Relaxed structures from a DFT study of Sn on Ir's site at the 1/2⟨110⟩ edge dislocation in Ir (Fm-3m)

They can include metastable forms and reference structures, such as a clean host or a free molecule. Learned potentials proposed many of the starting structures, and made any amorphous part.

The defect in the perfect supercell (Ir287Sn), relaxed in PBEsol with the first 48 atoms held:
288
Lattice="21.6691 0 0 10.8345 19.9043 0 0 0 9.383" pbc="T T T"
Ir 5.417 6.635 0
Ir 8.126 6.635 0
Ir 10.835 6.635 0
Ir 13.543 6.635 0
Ir 9.48 2.212 0.782
Ir 17.606 8.846 0.782
Ir 20.315 8.846 0.782
Ir 23.023 8.846 0.782
Ir 20.315 15.481 0.782
Ir 8.126 4.423 1.564
Ir 10.835 4.423 1.564
Ir 18.96 11.058 1.564
Ir 21.669 11.058 1.564
Ir 9.48 0 2.346
Ir 6.772 6.635 2.346
Ir 9.48 6.635 2.346
Ir 12.189 6.635 2.346
Ir 20.315 13.27 2.346
Ir 16.252 8.846 3.128
Ir 18.96 8.846 3.128
Ir 21.669 8.846 3.128
Ir 24.378 8.846 3.128
Ir 9.48 4.423 3.91
Ir 20.315 11.058 3.91
Ir 5.417 6.635 4.692
Ir 8.126 6.635 4.692
Ir 10.835 6.635 4.692
Ir 13.543 6.635 4.692
Ir 9.48 2.212 5.473
Ir 17.606 8.846 5.473
Ir 20.315 8.846 5.473
Ir 23.023 8.846 5.473
Ir 20.315 15.481 5.473
Ir 8.126 4.423 6.255
Ir 10.835 4.423 6.255
Ir 18.96 11.058 6.255
Ir 21.669 11.058 6.255
Ir 9.48 0 7.037
Ir 6.772 6.635 7.037
Ir 9.48 6.635 7.037
Ir 12.189 6.635 7.037
Ir 20.315 13.27 7.037
Ir 16.252 8.846 7.819
Ir 18.96 8.846 7.819
Ir 21.669 8.846 7.819
Ir 24.378 8.846 7.819
Ir 9.48 4.423 8.601
Ir 20.315 11.058 8.601
Ir 0.024 0.039 0.012
Ir 2.716 0.004 0.001
Ir 5.422 0.003 0.001
Ir 8.129 0 -0.001
Ir 10.832 -0.001 -0.001
Ir 13.538 0.004 0.002
Ir 16.243 0.004 0
Ir 18.937 0.037 0.011
Ir 16.251 6.637 0
Ir 18.96 6.637 -0.001
Ir 21.669 6.637 0
Ir 24.379 6.637 0
Ir 8.124 13.261 0.002
Ir 10.836 13.262 0.002
Ir 13.545 13.268 0
Ir 16.253 13.268 0
Ir 18.962 13.269 -0.001
Ir 21.669 13.269 0
Ir 24.376 13.268 0
Ir 27.085 13.268 0
Ir 1.366 2.231 0.787
Ir 4.069 2.214 0.782
Ir 6.773 2.212 0.783
Ir 12.187 2.212 0.783
Ir 14.892 2.215 0.783
Ir 17.595 2.23 0.786
Ir 20.315 2.22 0.781
Ir 6.771 8.845 0.783
Ir 9.48 8.844 0.782
Ir 12.189 8.845 0.783
Ir 14.898 8.845 0.783
Ir 25.732 8.846 0.783
Ir 9.479 15.444 0.809
Ir 12.188 15.481 0.779
Ir 14.9 15.481 0.78
Ir 17.609 15.48 0.781
Ir 23.021 15.48 0.782
Ir 25.729 15.481 0.78
Ir 28.442 15.481 0.78
Ir 2.708 4.422 1.563
Ir 5.419 4.426 1.565
Ir 13.541 4.426 1.564
Ir 16.252 4.421 1.563
Ir 18.961 4.43 1.563
Ir 21.669 4.431 1.563
Ir 8.124 11.052 1.565
Ir 10.836 11.052 1.565
Ir 13.545 11.057 1.564
Ir 16.253 11.057 1.563
Ir 24.377 11.056 1.564
Ir 27.085 11.057 1.563
Ir 10.857 17.693 1.596
Ir 13.548 17.693 1.57
Ir 16.259 17.692 1.566
Ir 18.962 17.692 1.563
Ir 21.666 17.693 1.564
Ir 24.37 17.692 1.567
Ir 27.08 17.694 1.571
Ir 29.771 17.692 1.599
Ir 1.361 0.006 2.345
Ir 4.067 0.002 2.345
Ir 6.774 0.001 2.346
Ir 12.186 0.001 2.346
Ir 14.893 0.002 2.345
Ir 17.599 0.007 2.345
Ir 20.314 0 2.341
Ir 4.063 6.634 2.346
Ir 14.898 6.634 2.346
Ir 17.605 6.637 2.345
Ir 20.315 6.635 2.346
Ir 23.025 6.637 2.345
Ir 12.19 13.268 2.347
Ir 14.9 13.268 2.345
Ir 17.607 13.269 2.345
Ir 23.023 13.269 2.345
Ir 25.731 13.268 2.346
Ir 28.44 13.268 2.347
Ir 9.48 13.251 2.358
Ir 2.713 2.214 3.131
Ir 5.419 2.213 3.128
Ir 8.126 2.212 3.128
Ir 10.834 2.212 3.128
Ir 13.541 2.212 3.128
Ir 16.247 2.214 3.131
Ir 18.958 2.216 3.122
Ir 21.672 2.216 3.123
Ir 5.418 8.848 3.128
Ir 8.126 8.844 3.129
Ir 10.834 8.844 3.129
Ir 13.542 8.847 3.128
Ir 10.837 15.479 3.134
Ir 13.548 15.478 3.125
Ir 16.254 15.48 3.127
Ir 18.961 15.481 3.127
Ir 21.668 15.481 3.128
Ir 24.375 15.48 3.127
Ir 27.082 15.478 3.126
Ir 29.793 15.478 3.134
Ir 4.065 4.425 3.91
Ir 6.772 4.423 3.91
Ir 12.188 4.423 3.91
Ir 14.895 4.425 3.91
Ir 17.605 4.426 3.909
Ir 20.315 4.422 3.91
Ir 23.025 4.426 3.909
Ir 6.77 11.055 3.91
Ir 9.48 11.059 3.909
Ir 12.19 11.055 3.91
Ir 14.9 11.056 3.909
Ir 17.607 11.058 3.909
Ir 23.023 11.058 3.909
Ir 25.73 11.056 3.909
Ir 12.213 17.692 3.91
Ir 14.909 17.693 3.91
Ir 17.609 17.693 3.909
Ir 20.315 17.693 3.91
Ir 23.02 17.692 3.91
Ir 25.721 17.692 3.909
Ir 28.417 17.693 3.909
Ir 31.149 17.693 3.909
Ir 0.002 0.003 4.685
Ir 2.713 0.003 4.693
Ir 5.42 0.001 4.692
Ir 8.127 0.001 4.692
Ir 10.834 0 4.692
Ir 13.541 0.001 4.692
Ir 16.247 0.003 4.694
Ir 18.958 0.002 4.685
Ir 16.253 6.634 4.691
Ir 18.961 6.637 4.69
Ir 21.669 6.637 4.69
Ir 24.377 6.633 4.691
Ir 8.123 13.265 4.696
Ir 10.837 13.266 4.697
Ir 13.548 13.267 4.688
Ir 16.254 13.269 4.691
Ir 18.961 13.269 4.691
Ir 21.669 13.269 4.691
Ir 24.376 13.268 4.691
Ir 27.082 13.267 4.688
Ir 1.355 2.213 5.472
Ir 4.064 2.213 5.473
Ir 6.772 2.212 5.474
Ir 12.188 2.212 5.474
Ir 14.895 2.213 5.474
Ir 17.605 2.213 5.472
Ir 20.315 2.229 5.461
Ir 6.77 8.844 5.474
Ir 9.48 8.846 5.473
Ir 12.19 8.844 5.474
Ir 14.897 8.847 5.473
Ir 25.732 8.847 5.473
Ir 9.481 15.481 5.478
Ir 12.196 15.474 5.474
Ir 14.902 15.479 5.474
Ir 17.609 15.48 5.473
Ir 23.021 15.48 5.474
Ir 25.728 15.479 5.474
Ir 28.434 15.475 5.474
Ir 10.859 17.693 6.219
Ir 13.549 17.691 6.248
Ir 27.082 17.692 6.249
Ir 29.773 17.692 6.223
Ir 2.709 4.424 6.256
Ir 5.418 4.425 6.255
Ir 13.542 4.424 6.256
Ir 16.25 4.424 6.256
Ir 18.959 4.428 6.254
Ir 21.671 4.429 6.254
Ir 8.126 11.051 6.256
Ir 10.834 11.051 6.256
Ir 13.543 11.06 6.256
Ir 16.254 11.055 6.255
Ir 24.376 11.055 6.255
Ir 27.087 11.059 6.257
Ir 16.259 17.693 6.252
Ir 18.963 17.692 6.255
Ir 21.667 17.693 6.256
Ir 24.371 17.693 6.253
Ir 1.353 0.001 7.039
Ir 4.066 0 7.039
Ir 6.774 0.001 7.037
Ir 12.186 0.001 7.038
Ir 14.894 0 7.039
Ir 17.607 0 7.04
Ir 20.316 0.037 7.01
Ir 4.063 6.635 7.037
Ir 14.897 6.636 7.037
Ir 17.606 6.636 7.036
Ir 20.315 6.636 7.037
Ir 23.024 6.636 7.036
Ir 28.429 13.25 7.032
Ir 9.48 13.261 7.038
Ir 12.2 13.251 7.033
Ir 14.903 13.267 7.036
Ir 17.608 13.269 7.036
Ir 23.022 13.269 7.036
Ir 25.726 13.267 7.037
Ir 2.71 2.214 7.819
Ir 5.419 2.213 7.819
Ir 8.126 2.212 7.819
Ir 10.833 2.212 7.82
Ir 13.542 2.213 7.819
Ir 16.25 2.213 7.819
Ir 18.959 2.219 7.817
Ir 21.671 2.22 7.817
Ir 5.416 8.844 7.819
Ir 8.126 8.844 7.819
Ir 10.835 8.844 7.82
Ir 13.544 8.845 7.819
Ir 10.858 15.444 7.808
Ir 29.771 15.442 7.807
Ir 13.552 15.477 7.819
Ir 16.257 15.477 7.818
Ir 18.963 15.482 7.82
Ir 21.667 15.481 7.82
Ir 24.373 15.478 7.818
Ir 27.079 15.477 7.819
Ir 4.065 4.425 8.601
Ir 6.772 4.423 8.601
Ir 12.188 4.423 8.601
Ir 14.896 4.425 8.6
Ir 17.605 4.429 8.599
Ir 20.315 4.425 8.6
Ir 23.025 4.429 8.6
Ir 6.77 11.052 8.603
Ir 9.48 11.056 8.602
Ir 12.19 11.052 8.603
Ir 14.899 11.056 8.602
Ir 17.607 11.058 8.601
Ir 23.022 11.058 8.601
Ir 25.73 11.056 8.602
Ir 12.239 17.693 8.6
Ir 14.92 17.693 8.599
Ir 17.602 17.693 8.601
Ir 20.315 17.693 8.601
Ir 23.028 17.693 8.601
Ir 25.71 17.692 8.603
Ir 28.39 17.693 8.602
Sn 31.149 17.693 8.601
